Relaxed structures from a DFT study of an adatom of Se on free-standing monolayer 1T-SnSe2

They can include metastable forms and reference structures, such as a clean host or a free molecule. Learned potentials proposed many of the starting structures, and made any amorphous part.

A slab (Se73Sn36, charge +2), relaxed in rev-vdW-DF2:
109
Lattice="23.0873 0 0 -11.5437 19.9942 0 0 0 19" pbc="T T F"
Se 21.189 1.128 7.043
Se 19.118 4.543 6.959
Se 13.493 14.29 6.969
Se 17.289 1.116 7.063
Se 15.331 4.451 7.086
Se 13.444 7.763 7.114
Se 17.305 7.806 7.122
Se 11.52 11.054 7.091
Se 15.413 11.084 7.124
Se 5.759 14.43 7.145
Se 9.612 14.416 7.07
Se 3.832 17.766 7.144
Se 7.685 17.765 7.067
Se 11.575 17.783 7.053
Se 9.586 1.101 7.244
Se 13.439 1.105 7.154
Se 11.506 4.431 7.167
Se -1.889 7.771 7.204
Se 5.747 7.752 7.246
Se 9.59 7.75 7.169
Se -3.836 11.115 7.198
Se 0.01 11.104 7.226
Se 3.834 11.092 7.213
Se 7.677 11.088 7.157
Se 1.916 14.436 7.2
Se -5.758 14.472 7.207
Se -1.923 14.451 7.226
Se -0.022 17.769 7.213
Se 7.658 4.422 7.257
Se 1.929 7.746 7.282
Se -3.873 17.792 7.284
Se 5.721 1.083 7.386
Se 0.106 4.363 7.363
Se 3.798 4.411 7.387
Se -7.716 17.902 7.369
Se 2.003 1.158 7.494
Sn 20.946 3.466 8.449
Sn 13.475 16.406 8.469
Sn 17.246 3.344 8.641
Sn 11.519 13.264 8.649
Sn 9.594 16.632 8.64
Sn 7.657 19.989 8.633
Sn 11.468 19.952 8.604
Sn 13.448 3.331 8.744
Sn -3.881 6.724 8.726
Sn 15.369 6.671 8.707
Sn 9.609 9.981 8.748
Sn 13.462 9.974 8.708
Sn -7.66 13.27 8.73
Sn 7.683 13.32 8.728
Sn 5.757 16.654 8.725
Sn 3.832 19.989 8.724
Sn 9.633 3.333 8.827
Sn 7.702 6.676 8.829
Sn 11.535 6.66 8.756
Sn -5.773 9.995 8.768
Sn -1.92 10.012 8.816
Sn 1.922 10.009 8.848
Sn 5.771 10.008 8.808
Sn -3.832 13.324 8.817
Sn 0.004 13.332 8.825
Sn 3.843 13.329 8.792
Sn -1.915 16.654 8.849
Sn 1.92 16.659 8.792
Sn 0.009 19.989 8.806
Sn 5.822 3.362 8.943
Sn -0.005 6.694 8.884
Sn 3.864 6.704 8.919
Sn -5.75 16.643 8.887
Sn -3.807 19.99 8.918
Sn 3.949 0.056 9.137
Sn 2.02 3.393 9.137
Se 19.305 2.247 10.19
Se 11.595 15.595 10.202
Se 15.433 2.222 10.313
Se -1.986 5.466 10.314
Se 17.315 5.527 10.277
Se 13.483 5.555 10.337
Se 11.553 8.898 10.338
Se 15.376 8.877 10.332
Se 13.445 12.23 10.282
Se 9.64 12.254 10.318
Se -7.796 15.535 10.323
Se 7.734 15.584 10.306
Se 5.82 18.903 10.302
Se 9.653 18.905 10.252
Se 11.585 2.224 10.398
Se 9.643 5.567 10.407
Se -3.865 8.872 10.386
Se 7.718 8.921 10.401
Se -5.791 12.208 10.387
Se -1.927 12.216 10.427
Se 1.932 12.236 10.428
Se 5.796 12.253 10.382
Se 0.02 15.55 10.428
Se 3.875 15.568 10.374
Se 1.966 18.889 10.38
Se 7.761 2.228 10.5
Se 5.809 5.608 10.501
Se -0.028 8.907 10.457
Se 3.864 8.941 10.463
Se -3.843 15.516 10.458
Se -1.87 18.871 10.463
Se 0.037 2.202 10.644
Se 1.912 5.672 10.574
Se -5.678 18.814 10.576
Se -9.618 18.93 10.644
Se 3.989 2.304 10.686
Se 1.188 0.689 12.041

A slab (Se73Sn36, charge +1, net moment 1 μB), relaxed in rev-vdW-DF2:
109
Lattice="23.0873 0 0 -11.5437 19.9942 0 0 0 19" pbc="T T F"
Se 19.142 4.524 7.033
Se 13.485 14.321 7.02
Se 17.3 1.119 7.095
Se 21.164 1.125 7.068
Se 15.354 4.454 7.124
Se 13.459 7.769 7.145
Se 11.533 11.069 7.117
Se 5.748 14.426 7.145
Se 9.615 14.423 7.087
Se 3.825 17.762 7.144
Se 7.681 17.767 7.078
Se 11.551 17.777 7.06
Se 9.609 1.108 7.221
Se 13.449 1.105 7.161
Se 7.69 4.443 7.225
Se 11.524 4.436 7.173
Se -1.896 7.769 7.235
Se 5.761 7.77 7.227
Se 9.603 7.762 7.172
Se 17.309 7.8 7.165
Se -3.837 11.111 7.224
Se -0.004 11.098 7.235
Se 3.834 11.094 7.21
Se 7.678 11.094 7.16
Se 15.409 11.088 7.158
Se -1.933 14.441 7.228
Se 1.91 14.432 7.197
Se -5.761 14.465 7.219
Se -0.017 17.77 7.203
Se 5.755 1.094 7.316
Se 0.097 4.396 7.35
Se 3.816 4.442 7.327
Se 1.913 7.751 7.275
Se -3.873 17.779 7.26
Se -7.687 17.884 7.328
Se 2.039 1.187 7.405
Sn 20.974 3.429 8.536
Sn 13.456 16.457 8.521
Sn 11.484 19.964 8.616
Sn 17.257 3.334 8.692
Sn 15.376 6.669 8.746
Sn 13.463 9.983 8.74
Sn 7.681 13.325 8.733
Sn 11.515 13.281 8.682
Sn 9.59 16.642 8.661
Sn 5.756 16.653 8.727
Sn 3.836 19.985 8.736
Sn 7.662 19.979 8.668
Sn 9.636 3.335 8.81
Sn 13.454 3.329 8.762
Sn -3.872 6.708 8.773
Sn 7.707 6.68 8.812
Sn 11.541 6.664 8.769
Sn -1.922 10.006 8.839
Sn 1.923 10.004 8.846
Sn 5.773 10.01 8.801
Sn 9.61 9.989 8.758
Sn 17.313 9.998 8.802
Sn -7.673 13.29 8.757
Sn -3.84 13.328 8.83
Sn -0.001 13.331 8.824
Sn 3.841 13.328 8.787
Sn -1.919 16.659 8.835
Sn 1.919 16.658 8.783
Sn 0.01 19.991 8.796
Sn 7.735 0.003 8.876
Sn 5.826 3.366 8.881
Sn 0 6.685 8.897
Sn 3.87 6.702 8.888
Sn -5.755 16.653 8.876
Sn 3.947 0.066 9.027
Sn 2.03 3.388 9.045
Se 19.262 2.222 10.249
Se 11.556 15.57 10.237
Se 15.418 2.22 10.34
Se 17.31 5.526 10.325
Se 9.634 12.245 10.333
Se 13.441 12.232 10.313
Se -7.773 15.55 10.347
Se 7.727 15.573 10.315
Se 5.804 18.899 10.318
Se 9.608 18.876 10.273
Se 11.569 2.219 10.395
Se -1.966 5.487 10.365
Se 9.639 5.565 10.398
Se 13.48 5.555 10.359
Se -3.859 8.873 10.418
Se 7.709 8.912 10.396
Se 11.551 8.9 10.356
Se 15.372 8.878 10.365
Se -5.793 12.224 10.409
Se -1.929 12.221 10.437
Se 1.934 12.236 10.423
Se 5.785 12.245 10.379
Se 0.017 15.555 10.419
Se 3.862 15.562 10.369
Se -1.88 18.885 10.441
Se 1.949 18.882 10.377
Se 7.754 2.239 10.46
Se 1.932 5.641 10.543
Se 5.818 5.596 10.464
Se -0.02 8.902 10.467
Se 3.873 8.929 10.45
Se -3.848 15.531 10.453
Se -5.7 18.847 10.527
Se 0.045 2.224 10.593
Se 3.983 2.294 10.604
Se -9.597 18.924 10.576
Se 1.192 0.685 11.98

A slab (Se73Sn36), relaxed in rev-vdW-DF2:
109
Lattice="23.0873 0 0 -11.5437 19.9942 0 0 0 19" pbc="T T F"
Se 5.783 7.749 7.308
Se 9.627 7.729 7.329
Se 13.477 7.729 7.342
Se -1.919 7.798 7.337
Se 1.914 7.793 7.329
Se 17.305 7.755 7.331
Se -3.849 11.142 7.297
Se -0.003 11.142 7.307
Se 3.845 11.136 7.287
Se 7.698 11.086 7.279
Se 11.549 11.074 7.295
Se 15.389 11.095 7.294
Se 9.621 14.422 7.324
Se 13.467 14.434 7.336
Se -5.774 14.48 7.342
Se -1.927 14.484 7.349
Se 1.925 14.483 7.348
Se 5.77 14.478 7.336
Se 9.607 1.098 7.448
Se 7.683 4.397 7.416
Se 11.56 4.402 7.41
Se -3.867 17.803 7.434
Se 0.004 17.799 7.415
Se 3.872 17.805 7.449
Se 5.706 1.098 7.534
Se 13.503 1.099 7.465
Se 3.834 4.398 7.454
Se 15.439 4.392 7.455
Se 19.274 4.399 7.498
Se -7.712 17.836 7.486
Se 7.704 17.843 7.506
Se 11.539 17.798 7.523
Se 17.4 1.095 7.582
Se 0.008 4.473 7.553
Se 1.783 1.097 7.827
Se 21.286 1.112 7.862
Sn 3.866 6.723 8.931
Sn 7.701 6.652 8.948
Sn -5.771 10.015 8.896
Sn -1.932 10.037 8.906
Sn 1.931 10.034 8.898
Sn 5.767 10.001 8.879
Sn 9.62 9.965 8.897
Sn 13.473 9.968 8.908
Sn -7.679 13.3 8.912
Sn -3.852 13.345 8.923
Sn 0.001 13.349 8.928
Sn 3.851 13.339 8.916
Sn 7.671 13.282 8.898
Sn 11.545 13.274 8.915
Sn 11.55 -0.001 9.044
Sn 9.628 3.324 9.026
Sn 13.485 3.324 9.046
Sn 11.55 6.645 8.962
Sn -3.868 6.737 8.954
Sn 15.396 6.653 8.976
Sn -0.002 6.754 8.988
Sn 9.584 16.537 9.013
Sn 5.781 16.647 9.028
Sn 13.493 16.564 9.027
Sn -5.782 16.656 9.018
Sn -1.925 16.67 8.998
Sn 1.93 16.668 9.003
Sn 5.781 3.332 9.088
Sn 17.34 3.331 9.147
Sn -3.853 19.992 9.073
Sn 3.864 19.99 9.103
Sn 1.999 3.446 9.167
Sn -1.962 3.48 9.218
Sn -7.702 19.976 9.225
Sn 7.709 19.97 9.276
Sn 11.529 19.74 9.369
Se 3.876 8.938 10.506
Se 7.688 8.889 10.501
Se 11.542 8.882 10.518
Se 15.398 8.898 10.52
Se -3.88 8.965 10.521
Se 0.006 8.975 10.533
Se -5.77 12.208 10.511
Se -1.928 12.241 10.519
Se 1.932 12.234 10.515
Se 5.763 12.184 10.5
Se 9.609 12.168 10.494
Se 13.475 12.175 10.503
Se 11.547 2.222 10.639
Se 5.772 5.607 10.582
Se 9.619 5.57 10.578
Se 13.467 5.572 10.595
Se 17.32 5.626 10.619
Se 1.983 5.777 10.637
Se -7.672 15.436 10.588
Se 7.662 15.397 10.582
Se 11.543 15.415 10.582
Se -3.847 15.529 10.578
Se 0 15.537 10.576
Se 3.846 15.516 10.582
Se -1.916 18.869 10.637
Se 1.912 18.864 10.649
Se 7.717 2.232 10.664
Se 15.38 2.228 10.7
Se -1.992 5.825 10.654
Se -5.737 18.845 10.707
Se 5.731 18.826 10.734
Se 3.881 2.251 10.776
Se 19.245 2.251 10.83
Se 9.485 18.538 10.818
Se -9.52 18.615 10.793
Se 0.038 3.201 11.139
Se -0.306 1.002 11.721
